Relaxed structures from a DFT study of the asymmetric 77° grain boundary (3 -1 0)/(1 1 0) in δ-Ni2Si

They can include metastable forms and reference structures, such as a clean host or a free molecule. Learned potentials proposed many of the starting structures, and made any amorphous part.

A form of the boundary (160 Ni and 80 Si atoms), relaxed in r2SCAN:
240
Lattice="7.0088 0 -0.001 0 12.2336 0.0108 -0.2818 3.1057 30.2367" pbc="T T T"
Ni 1.461 5.154 0.196
Si 4.302 9.282 0.154
Ni 6.576 9.346 0.323
Ni 3.079 7.336 0.363
Si 0.79 7.385 0.49
Ni 4.972 11.481 0.585
Si 6.209 1.41 0.926
Ni 2.05 9.603 0.902
Ni 3.933 1.513 1.139
Ni 0.444 11.724 1.131
Si 2.709 11.79 1.28
Ni 5.624 3.585 1.384
Ni 1.414 1.743 1.703
Si 4.295 5.873 1.677
Ni 6.586 5.92 1.805
Ni 3.125 3.892 1.907
Ni 4.936 8.088 2.042
Si 0.834 3.961 2.136
Ni 2.041 6.224 2.369
Si 6.216 10.293 2.389
Ni 0.414 8.351 2.543
Ni 3.93 10.34 2.571
Si 2.677 8.435 2.793
Ni 5.699 0.298 2.883
Ni 1.419 10.64 3.217
Ni 3.147 0.418 3.317
Si 4.395 2.403 3.251
Ni 4.969 4.693 3.527
Ni 6.637 2.611 3.613
Si 0.894 0.638 3.754
Ni 2.196 2.591 3.882
Si 6.162 6.95 3.851
Ni 3.872 6.951 4.036
Si 2.699 4.914 4.112
Ni 0.339 5.032 4.091
Ni 5.606 9.172 4.278
Ni 1.396 7.28 4.58
Si 4.377 11.279 4.636
Ni 3.097 9.379 4.844
Ni 6.655 11.4 4.989
Ni 4.889 1.199 5.235
Si 0.855 9.49 5.151
Ni 3.935 3.481 5.468
Ni 2.237 11.714 5.568
Si 6.183 3.498 5.736
Ni 5.471 5.833 5.711
Ni 0.48 1.495 5.838
Ni 1.501 3.78 5.77
Si 4.33 7.952 6.099
Ni 2.97 5.864 6.196
Ni 6.573 8.029 6.289
Si 2.73 1.713 6.383
Si 0.674 5.955 6.355
Ni 4.87 10.191 6.588
Ni 2.045 8.162 6.808
Si 6.189 12.235 7.047
Ni 0.355 10.181 7.333
Ni 4.763 4.429 7.525
Si 2.68 10.3 7.464
Ni 3.946 12.364 7.46
Ni 5.609 2.094 7.617
Si 2.557 3.947 7.704
Ni 0.21 4.053 7.746
Ni 1.423 12.401 7.992
Ni 6.272 6.361 8.133
Si 4.006 6.533 8.096
Ni 1.786 6.037 8.447
Ni 5.321 8.618 8.476
Si 0.58 8.145 8.725
Si 0.494 2.023 8.949
Ni 2.99 2.046 8.867
Ni 2.872 8.248 9.089
Si 6.191 10.769 9.22
Ni 3.942 10.63 9.295
Si 5.973 4.55 9.508
Ni 3.67 4.509 9.651
Ni 1.399 10.219 9.662
Ni 4.964 12.92 9.809
Ni 1.28 4.031 9.93
Ni 4.737 6.77 10.223
Si 2.676 12.313 10.155
Ni 0.25 6.335 10.432
Ni 0.363 12.4 10.395
Si 2.481 6.124 10.691
Si 4.16 2.629 10.8
Ni 6.522 8.731 10.756
Si 4.219 8.928 10.751
Ni 6.449 2.586 10.908
Ni 1.911 2.047 11.261
Ni 1.954 8.268 11.377
Ni 5.456 10.93 11.447
Ni 5.44 4.808 11.676
Ni 2.935 10.56 11.742
Si 0.684 10.307 11.921
Ni 2.933 4.249 12.013
Si 0.659 4.101 12.126
Si 6.032 6.987 12.236
Ni 3.782 12.876 12.218
Si 6.081 12.992 12.213
Ni 3.772 6.673 12.498
Ni 1.216 6.236 12.812
Ni 1.338 12.363 12.752
Ni 4.832 2.795 13.028
Ni 4.739 8.964 12.99
Ni 0.264 8.527 13.336
Ni 0.291 2.282 13.448
Si 2.593 2.178 13.482
Si 2.512 8.231 13.566
Si 4.161 11.1 13.629
Si 4.178 4.862 13.836
Ni 6.449 10.905 13.782
Ni 6.448 4.69 13.975
Ni 1.955 10.373 14.159
Ni 1.923 4.247 14.322
Ni 5.481 6.961 14.516
Ni 5.402 13.077 14.454
Ni 2.948 6.461 14.911
Si 0.655 12.476 14.937
Ni 2.941 12.6 14.859
Si 0.681 6.254 15.081
Si 6.042 9.111 15.153
Si 6.068 2.89 15.297
Ni 3.775 8.905 15.322
Ni 3.782 2.766 15.375
Ni 1.242 8.405 15.718
Ni 1.321 2.289 15.78
Ni 4.8 11.119 15.912
Ni 4.768 4.992 16.075
Ni 0.275 10.675 16.259
Si 2.545 10.504 16.398
Ni 0.274 4.461 16.452
Si 2.562 4.266 16.605
Si 4.211 7.135 16.667
Ni 6.432 13.084 16.786
Si 4.129 13.188 16.752
Ni 6.459 6.839 16.898
Ni 1.984 6.402 17.244
Ni 1.891 12.571 17.206
Ni 5.507 9.13 17.422
Ni 5.385 3.003 17.482
Ni 2.951 8.693 17.736
Si 0.642 2.374 18.021
Ni 2.941 2.49 18.016
Si 0.691 8.379 17.998
Si 6.064 11.265 18.108
Ni 3.79 11.117 18.221
Si 6.039 5.059 18.313
Ni 3.788 4.805 18.492
Ni 1.283 10.558 18.558
Ni 1.267 4.436 18.787
Ni 4.769 7.097 18.857
Ni 4.812 13.319 18.973
Ni 0.274 12.78 19.326
Si 2.563 12.737 19.434
Si 2.504 6.438 19.483
Ni 0.201 6.635 19.477
Si 4.242 9.241 19.543
Ni 6.36 2.966 19.839
Ni 6.473 9.031 19.802
Ni 1.986 8.596 20.011
Si 4.047 3.053 20.078
Ni 5.443 11.335 20.304
Ni 1.759 2.446 20.425
Ni 5.324 5.147 20.572
Ni 3.053 10.857 20.583
Si 0.749 10.816 20.726
Ni 2.781 4.736 20.938
Si 0.532 4.597 21.014
Ni 3.851 7.117 21.144
Si 6.229 13.343 21.285
Ni 3.733 13.319 21.366
Si 6.143 7.221 21.509
Ni 1.402 6.748 21.758
Ni 4.937 9.328 21.787
Si 2.717 8.833 22.138
Ni 0.451 9.004 22.101
Ni 5.3 2.965 22.242
Ni 6.513 11.313 22.488
Si 4.166 11.419 22.53
Ni 1.114 13.272 22.617
Ni 1.96 10.936 22.709
Ni 2.777 3.002 22.773
Si 4.043 5.066 22.77
Ni 6.368 5.185 22.901
Si 0.533 3.131 23.187
Ni 4.678 7.203 23.426
Ni 1.853 5.175 23.646
Ni 0.15 7.336 23.945
Si 6.049 9.41 23.878
Si 3.993 13.653 23.851
Ni 3.753 9.502 24.038
Si 2.393 7.414 24.135
Ni 6.243 13.871 24.396
Ni 1.252 9.532 24.523
Ni 5.222 11.585 24.463
Si 0.539 11.868 24.498
Ni 4.486 3.651 24.666
Ni 2.788 11.885 24.766
Ni 1.834 14.167 24.999
Si 5.868 5.876 25.083
Ni 0.068 3.965 25.245
Ni 3.626 5.986 25.39
Si 2.346 4.087 25.598
Ni 5.327 8.086 25.654
Ni 1.117 6.194 25.955
Ni 6.384 10.334 26.143
Si 4.024 10.452 26.122
Ni 2.851 8.415 26.198
Si 0.561 8.416 26.383
Ni 4.527 12.775 26.352
Si 5.829 14.728 26.48
Ni 0.086 12.754 26.621
Ni 1.754 10.672 26.707
Ni 3.576 14.948 26.917
Ni 5.304 4.725 27.017
Si 2.327 12.963 26.983
Ni 1.023 2.834 27.34
Si 4.046 6.931 27.441
Ni 2.793 5.025 27.663
Ni 6.309 7.015 27.691
Si 0.507 5.073 27.845
Ni 4.682 9.142 27.865
Si 5.889 11.404 28.098
Ni 1.787 7.278 28.192
Ni 3.598 11.474 28.326
Ni 0.137 9.445 28.428
Ni 5.309 13.623 28.531
Si 2.427 9.493 28.557
Ni 1.099 11.781 28.85
Si 4.013 3.576 28.954
Ni 6.279 3.641 29.103
Ni 2.79 13.853 29.095
Ni 4.673 5.763 29.332
Si 0.514 13.956 29.308
Ni 1.751 3.885 29.649
Si 5.933 7.981 29.744
Ni 0.146 6.02 29.911
Ni 3.643 8.03 29.871
Ni 5.262 10.212 30.038
Si 2.421 6.084 30.08

A form of the boundary (160 Ni and 80 Si atoms), relaxed in r2SCAN:
240
Lattice="7.0088 0 -0.0003 0 12.2336 -0.0103 -0.0791 2.9303 30.1398" pbc="T T T"
Si 4.309 9.288 0.148
Ni 1.47 5.152 0.18
Ni 6.591 9.341 0.277
Ni 3.074 7.349 0.356
Si 0.791 7.378 0.486
Ni 4.925 11.491 0.589
Ni 2.076 9.628 0.917
Si 6.197 1.404 0.986
Ni 0.431 11.692 1.09
Ni 3.921 1.517 1.162
Ni 5.579 3.6 1.358
Si 2.688 11.812 1.364
Ni 1.412 1.684 1.707
Si 4.29 5.897 1.666
Ni 6.582 5.924 1.804
Ni 3.112 3.919 1.897
Si 0.821 3.942 2.07
Ni 4.904 8.119 2.063
Ni 2.045 6.255 2.35
Si 6.18 10.262 2.328
Ni 0.401 8.349 2.514
Ni 3.928 10.392 2.68
Si 2.663 8.48 2.837
Ni 5.7 12.451 2.917
Si 4.367 2.423 3.229
Ni 1.36 10.651 3.233
Ni 3.149 0.439 3.412
Ni 6.626 2.57 3.481
Ni 4.96 4.726 3.506
Si 0.856 0.63 3.831
Ni 2.144 2.63 3.835
Si 6.154 6.958 3.873
Ni 0.346 5.016 4.033
Si 2.687 4.954 4.094
Ni 3.871 6.983 4.075
Ni 5.65 9.22 4.289
Ni 1.377 7.289 4.536
Si 4.405 11.335 4.828
Ni 3.139 9.4 4.912
Ni 5.041 1.31 5.159
Si 0.843 9.513 5.179
Ni 6.647 11.477 5.21
Ni 3.906 3.467 5.38
Si 6.201 3.545 5.551
Ni 2.152 11.692 5.566
Ni 5.478 5.782 5.74
Ni 1.506 3.808 5.761
Ni 0.483 1.57 5.878
Ni 3.026 5.763 6.219
Si 4.346 7.919 6.158
Si 2.745 1.64 6.271
Si 0.732 5.909 6.325
Ni 6.602 7.952 6.256
Ni 5.104 10.052 6.664
Ni 2.059 8.012 6.752
Ni 4.163 12.259 7.118
Si 2.859 10.116 7.281
Ni 0.572 10.011 7.379
Si 5.383 1.929 7.484
Ni 4.809 4.149 7.496
Ni 0.142 3.584 7.711
Si 2.519 3.855 7.708
Ni 6.622 12.34 7.677
Ni 6.375 6.184 8.095
Si 4.123 6.352 8.086
Ni 1.956 12.113 8.144
Ni 1.886 5.963 8.453
Ni 5.434 8.467 8.482
Ni 3.303 1.981 8.702
Si 0.683 8.005 8.735
Si 0.819 1.771 8.896
Ni 2.996 8.182 8.965
Si 6.219 10.648 9.106
Ni 3.966 10.6 9.158
Si 6.063 4.431 9.475
Ni 3.75 4.424 9.628
Ni 1.472 10.05 9.703
Ni 1.342 3.913 9.828
Ni 5.069 12.814 9.774
Ni 4.798 6.676 10.216
Ni 0.455 12.249 10.314
Si 2.804 12.217 10.251
Ni 0.313 6.208 10.409
Si 4.319 8.881 10.626
Si 2.539 5.969 10.691
Si 4.305 2.533 10.764
Ni 6.6 2.453 10.833
Ni 6.606 8.598 10.755
Ni 2.046 1.943 11.183
Ni 2.087 8.128 11.303
Ni 5.56 10.814 11.373
Ni 5.523 4.672 11.632
Ni 3.054 10.426 11.725
Si 0.79 10.178 11.888
Ni 3.032 4.105 11.985
Si 0.753 3.997 12.063
Si 6.208 12.882 12.148
Si 6.114 6.848 12.216
Ni 3.919 12.763 12.208
Ni 3.858 6.521 12.484
Ni 1.451 12.254 12.672
Ni 1.306 6.125 12.781
Ni 4.838 8.826 12.899
Ni 4.948 2.68 12.999
Ni 0.365 8.405 13.287
Si 2.698 2.069 13.437
Ni 0.4 2.172 13.405
Si 2.615 8.111 13.509
Si 4.274 10.955 13.602
Ni 6.56 10.794 13.724
Si 4.269 4.729 13.814
Ni 6.542 4.575 13.929
Ni 2.049 10.261 14.106
Ni 2.009 4.132 14.278
Ni 5.51 12.959 14.397
Ni 5.579 6.852 14.487
Ni 3.049 12.483 14.803
Ni 3.045 6.342 14.891
Si 0.761 12.368 14.878
Si 0.781 6.132 15.05
Si 6.147 9.007 15.092
Ni 3.879 2.656 15.339
Si 6.167 2.77 15.265
Ni 3.884 8.796 15.251
Ni 1.418 2.18 15.745
Ni 1.349 8.287 15.655
Ni 4.919 11.007 15.864
Ni 4.88 4.877 16.036
Ni 0.386 10.563 16.213
Si 2.659 10.409 16.328
Ni 0.369 4.344 16.419
Si 2.654 4.183 16.54
Si 4.313 7.027 16.633
Ni 6.529 12.966 16.737
Si 4.23 13.069 16.706
Ni 6.563 6.733 16.855
Ni 1.981 12.458 17.143
Ni 2.09 6.313 17.243
Ni 5.622 9.014 17.362
Ni 5.477 2.884 17.471
Ni 3.071 8.618 17.658
Ni 3.01 2.376 17.934
Si 0.815 8.291 17.926
Si 0.72 2.257 17.994
Si 6.175 11.142 18.079
Ni 3.896 11.033 18.157
Si 6.138 4.96 18.254
Ni 3.874 4.713 18.418
Ni 1.405 10.467 18.51
Ni 1.368 4.324 18.769
Ni 4.842 7.011 18.839
Ni 4.882 13.195 18.959
Ni 0.328 12.686 19.31
Ni 0.323 6.54 19.388
Si 2.623 12.606 19.378
Si 2.61 6.257 19.516
Si 4.389 9.17 19.451
Ni 6.615 8.931 19.733
Ni 6.473 2.889 19.829
Si 4.124 2.922 19.891
Ni 2.13 8.462 19.926
Ni 5.586 11.225 20.314
Ni 1.859 2.325 20.369
Ni 5.456 5.088 20.44
Ni 3.179 10.715 20.514
Si 0.865 10.707 20.667
Si 0.709 4.49 21.037
Ni 2.963 4.538 20.984
Ni 3.932 6.957 21.177
Si 6.109 13.368 21.246
Si 6.245 7.133 21.407
Ni 3.625 13.157 21.44
Ni 1.495 6.671 21.66
Ni 5.042 9.175 21.689
Ni 4.972 3.026 21.999
Ni 0.554 8.955 22.047
Si 2.805 8.786 22.056
Si 4.409 11.283 22.434
Ni 6.787 11.555 22.431
Ni 0.306 2.799 22.465
Ni 2.119 10.99 22.646
Si 1.546 13.21 22.658
Ni 6.357 5.128 22.763
Si 4.07 5.023 22.861
Ni 2.765 2.88 23.024
Ni 4.87 7.126 23.39
Ni 1.824 5.087 23.478
Si 6.196 9.23 23.817
Ni 0.326 7.187 23.886
Ni 3.903 9.375 23.924
Si 4.184 13.499 23.871
Si 2.582 7.219 23.984
Ni 6.445 13.569 24.265
Ni 1.45 9.357 24.403
Ni 5.422 11.33 24.381
Ni 4.776 3.447 24.577
Si 0.728 11.593 24.591
Ni 3.022 11.672 24.763
Ni 0.281 3.662 24.932
Si 6.086 5.625 24.963
Ni 1.887 13.829 24.984
Ni 3.789 5.738 25.23
Si 2.523 3.803 25.314
Ni 5.551 7.85 25.607
Ni 1.279 5.918 25.853
Si 4.241 10.184 26.048
Ni 3.057 8.156 26.067
Ni 6.582 10.123 26.109
Si 0.774 8.18 26.269
Ni 4.784 12.508 26.307
Si 6.072 14.508 26.311
Ni 1.968 10.412 26.636
Ni 0.302 12.569 26.661
Ni 3.779 14.699 26.73
Ni 5.568 4.488 26.91
Si 2.561 12.716 26.913
Ni 1.228 2.688 27.225
Si 4.265 6.659 27.305
Ni 3 4.746 27.462
Ni 6.528 6.789 27.628
Si 0.748 4.877 27.814
Ni 4.884 8.883 27.793
Ni 2.024 7.02 28.079
Si 6.108 11.196 28.072
Ni 3.816 11.22 28.245
Ni 0.346 9.214 28.338
Ni 5.516 13.454 28.435
Si 2.638 9.242 28.476
Si 4.24 3.326 28.778
Ni 1.35 11.538 28.785
Ni 3.007 13.621 28.98
Ni 6.498 3.446 29.052
Ni 4.852 5.511 29.225
Si 0.731 13.734 29.156
Ni 2.004 3.647 29.553
Si 6.137 7.761 29.656
Ni 3.854 7.79 29.786
Ni 0.337 5.797 29.865
Si 2.62 5.85 29.994
Ni 5.458 9.986 29.962

A form of the boundary (164 Ni and 82 Si atoms), relaxed in r2SCAN:
246
Lattice="7.0088 0 -0.0072 0 12.2336 0.0003 -0.4856 2.5673 31.1406" pbc="T T T"
Ni 1.386 5.201 0.153
Si 4.31 9.249 0.259
Ni 3.085 7.31 0.398
Ni 6.592 9.334 0.474
Ni 4.926 11.485 0.557
Si 0.822 7.414 0.676
Si 6.206 1.467 0.877
Ni 2.081 9.572 1.024
Ni 3.92 1.539 1.055
Ni 0.402 11.722 1.178
Ni 5.615 3.686 1.263
Si 2.7 11.806 1.359
Ni 1.435 1.853 1.57
Si 4.339 5.865 1.635
Ni 3.099 3.945 1.806
Ni 6.598 5.982 1.958
Si 0.825 4.063 2.091
Ni 4.878 8.061 2.161
Ni 2.116 6.249 2.469
Si 6.197 10.272 2.529
Ni 5.483 0.277 2.712
Ni 0.393 8.328 2.725
Ni 3.913 10.368 2.69
Si 4.315 2.479 3.111
Si 2.672 8.473 3.051
Si 0.723 0.536 3.289
Ni 6.587 2.602 3.322
Ni 3.05 0.482 3.446
Ni 1.437 10.548 3.358
Ni 4.953 4.734 3.509
Ni 2.093 2.799 3.749
Si 6.171 6.91 4.05
Ni 0.388 4.937 4.202
Si 2.721 4.984 4.29
Ni 3.89 6.988 4.285
Ni 5.479 9.126 4.448
Ni 1.381 7.243 4.785
Si 4.237 11.268 4.791
Ni 6.54 11.382 4.756
Ni 5.061 1.24 4.879
Ni 2.96 9.358 5.203
Ni 0.569 1.439 5.288
Ni 4.048 3.485 5.444
Si 0.693 9.507 5.436
Si 2.928 1.559 5.569
Si 6.302 3.425 5.654
Ni 5.472 5.65 5.84
Ni 1.597 3.653 5.962
Ni 2.437 11.609 6.326
Ni 2.99 5.739 6.442
Si 4.229 7.892 6.407
Ni 6.484 7.873 6.428
Si 0.668 5.76 6.541
Ni 4.789 10.276 6.832
Si 0.094 12.035 6.831
Ni 5.79 1.72 7.077
Ni 1.879 7.871 7.142
Ni 1.62 1.586 7.408
Ni 4.737 4.207 7.672
Si 2.71 9.834 7.84
Ni 0.317 9.87 7.785
Si 2.584 3.599 8.006
Ni 0.183 3.667 7.971
Si 3.785 12.721 8.022
Ni 6.286 6.138 8.318
Si 3.994 6.278 8.377
Ni 5.199 8.38 8.64
Ni 5.853 12.061 8.641
Ni 1.753 5.693 8.714
Ni 1.663 11.801 8.759
Si 0.501 7.86 9.149
Ni 5.138 2.313 9.229
Si 0.323 1.615 9.365
Ni 2.808 7.952 9.428
Ni 2.688 1.803 9.556
Si 5.943 4.397 9.749
Ni 3.823 10.487 9.653
Si 6.114 10.217 9.791
Ni 3.62 4.269 9.927
Ni 1.34 9.85 10.236
Ni 1.151 3.747 10.313
Ni 4.672 6.528 10.545
Ni 4.624 12.616 10.657
Ni 0.172 6.064 10.76
Ni 0.131 12.05 10.869
Si 2.413 5.839 10.992
Si 2.437 11.927 10.957
Si 4.09 8.684 11.111
Ni 6.4 8.393 11.197
Si 4.023 2.46 11.299
Ni 6.342 2.249 11.399
Ni 1.772 1.776 11.827
Ni 1.844 7.916 11.767
Ni 5.332 4.503 11.984
Ni 5.3 10.582 11.954
Ni 2.808 4.028 12.389
Si 0.542 9.939 12.429
Ni 2.826 10.137 12.359
Si 0.537 3.812 12.518
Si 5.945 6.628 12.651
Si 5.921 12.678 12.724
Ni 3.665 6.39 12.858
Ni 3.634 12.515 12.898
Ni 1.142 5.932 13.186
Ni 1.159 12.016 13.2
Ni 4.67 8.616 13.4
Ni 4.677 2.526 13.496
Ni 0.158 8.155 13.838
Ni 0.148 2.004 13.877
Si 2.433 1.874 13.998
Si 2.441 7.975 13.967
Si 4.046 4.615 14.227
Si 4.048 10.693 14.211
Ni 6.321 4.45 14.338
Ni 6.326 10.562 14.293
Ni 1.788 3.983 14.707
Ni 1.787 10.07 14.695
Ni 5.316 6.683 14.934
Ni 5.3 12.787 14.96
Ni 2.822 12.283 15.331
Ni 2.822 6.187 15.356
Si 0.536 12.152 15.427
Si 0.54 6.033 15.454
Si 5.955 2.65 15.713
Si 5.951 8.769 15.686
Ni 3.67 2.519 15.809
Ni 3.669 8.615 15.784
Ni 1.192 2.015 16.18
Ni 1.175 8.119 16.206
Ni 4.704 4.732 16.445
Ni 4.703 10.819 16.433
Ni 0.165 4.239 16.847
Ni 0.171 10.351 16.802
Si 2.444 4.109 16.929
Si 2.445 10.186 16.913
Si 4.059 12.928 17.142
Si 4.051 6.827 17.173
Ni 6.333 6.646 17.302
Ni 6.343 12.798 17.263
Ni 1.814 12.275 17.644
Ni 1.821 6.185 17.74
Ni 5.333 2.786 17.94
Ni 5.35 8.869 17.954
Ni 2.857 2.287 18.242
Ni 2.826 8.412 18.282
Si 0.57 2.123 18.416
Si 0.546 8.174 18.489
Si 5.954 10.99 18.622
Si 5.949 4.862 18.711
Ni 3.666 4.665 18.781
Ni 3.684 10.774 18.751
Ni 1.191 4.219 19.186
Ni 1.159 10.298 19.156
Ni 4.72 13.025 19.313
Ni 4.648 6.885 19.373
Ni 0.15 12.552 19.741
Si 2.469 12.342 19.841
Ni 0.092 6.409 19.943
Si 2.402 6.117 20.029
Si 4.079 8.963 20.148
Si 4.054 2.875 20.183
Ni 6.36 2.751 20.271
Ni 6.319 8.738 20.38
Ni 1.868 2.186 20.483
Ni 1.82 8.273 20.595
Ni 5.34 11.055 20.827
Ni 5.151 4.951 20.904
Ni 2.872 10.532 21.213
Si 0.378 4.584 21.349
Si 0.549 10.405 21.391
Ni 2.668 4.315 21.487
Ni 3.804 12.999 21.584
Ni 3.684 6.85 21.712
Si 6.169 13.187 21.775
Ni 1.354 12.489 21.911
Si 5.991 6.942 21.991
Ni 4.828 3.001 22.381
Ni 4.738 9.108 22.426
Ni 0.638 2.74 22.499
Ni 1.292 6.422 22.5
Si 2.497 8.524 22.763
Ni 0.205 8.664 22.822
Si 2.706 2.081 23.118
Si 3.908 11.202 23.134
Ni 6.308 11.135 23.169
Si 3.781 4.968 23.3
Ni 6.174 4.932 23.355
Ni 1.754 10.595 23.468
Ni 4.872 13.216 23.732
Ni 4.612 6.93 23.998
Ni 0.701 13.082 24.063
Si 6.397 2.767 24.309
Ni 1.702 4.526 24.308
Si 5.823 9.041 24.599
Ni 0.007 6.928 24.712
Si 2.263 6.91 24.733
Ni 3.502 9.063 24.698
Ni 4.055 3.193 24.814
Ni 4.894 11.148 25.178
Ni 1.02 9.152 25.3
Si 0.19 11.377 25.486
Si 3.563 13.243 25.571
Si 5.799 5.295 25.704
Ni 2.444 11.316 25.696
Ni 3.531 5.443 25.937
Ni 5.923 13.362 25.852
Si 2.254 3.534 26.349
Ni 1.431 13.562 26.261
Ni -0.049 3.42 26.384
Ni 5.11 7.559 26.355
Ni 1.012 5.676 26.692
Si 3.77 9.817 26.85
Ni 2.601 7.813 26.855
Ni 6.103 9.865 26.938
Si 0.32 7.891 27.09
Ni 4.398 12.003 27.391
Ni 1.539 10.068 27.631
Ni 3.442 14.319 27.694
Ni 5.054 4.253 27.782
Ni -0.096 12.199 27.818
Si 5.769 14.266 27.851
Si 2.176 12.322 28.029
Si 3.82 6.328 28.089
Ni 2.578 4.434 28.45
Ni 6.098 6.474 28.415
Ni 1.008 14.525 28.428
Si 0.294 4.53 28.611
Ni 4.375 8.552 28.671
Ni 1.614 6.741 28.979
Si 5.666 10.739 29.049
Ni -0.106 8.819 29.182
Ni 3.392 10.856 29.334
Si 2.152 8.937 29.505
Ni 5.056 12.949 29.57
Si 3.791 2.996 29.781
Ni 0.877 11.116 29.877
Ni 6.09 3.08 29.962
Ni 4.411 5.23 30.116
Ni 2.571 13.263 30.085
Si 0.285 13.335 30.263
Si 5.67 7.388 30.464
Ni 1.565 3.317 30.583
Ni -0.1 5.468 30.666
Ni 3.407 7.492 30.742
Si 2.181 5.552 30.881
Ni 5.106 9.601 30.987
